Relaxed crystal structures

EuAgCl4 (I41/a), relaxed in r2SCAN+rVV10:
{"group": "I4_1/a", "origin": 2, "cell": {"a": 6.702, "c": 13.329}, "sites": [["Ag", "4a", 0, 0.25, 0.125], ["Eu", "4b", 0, 0.25, 0.625], ["Cl", "16f", 0.1791, 0.0364, 0.7913]]}

BaBeCl4 (C2/m), relaxed in r2SCAN+rVV10:
{"group": "C2/m", "cell": {"a": 10.276, "b": 10.253, "c": 6.444, "beta": 113.06}, "sites": [["Ba", "4g", 0, 0.2463, 0], ["Be", "4i", 0.2408, 0, 0.6035], ["Cl", "4i", 0.1596, 0, 0.2606], ["Cl", "4i", 0.4543, 0, 0.713], ["Cl", "8j", 0.1821, 0.166, 0.7173]]}

RaBeCl4 (C2/m), relaxed in r2SCAN+rVV10:
{"group": "C2/m", "cell": {"a": 10.573, "b": 10.556, "c": 6.351, "beta": 112.67}, "sites": [["Ra", "4g", 0, 0.2459, 0], ["Be", "4i", 0.2407, 0, 0.5943], ["Cl", "4i", 0.1676, 0, 0.248], ["Cl", "4i", 0.4473, 0, 0.707], ["Cl", "8j", 0.1813, 0.1621, 0.7052]]}
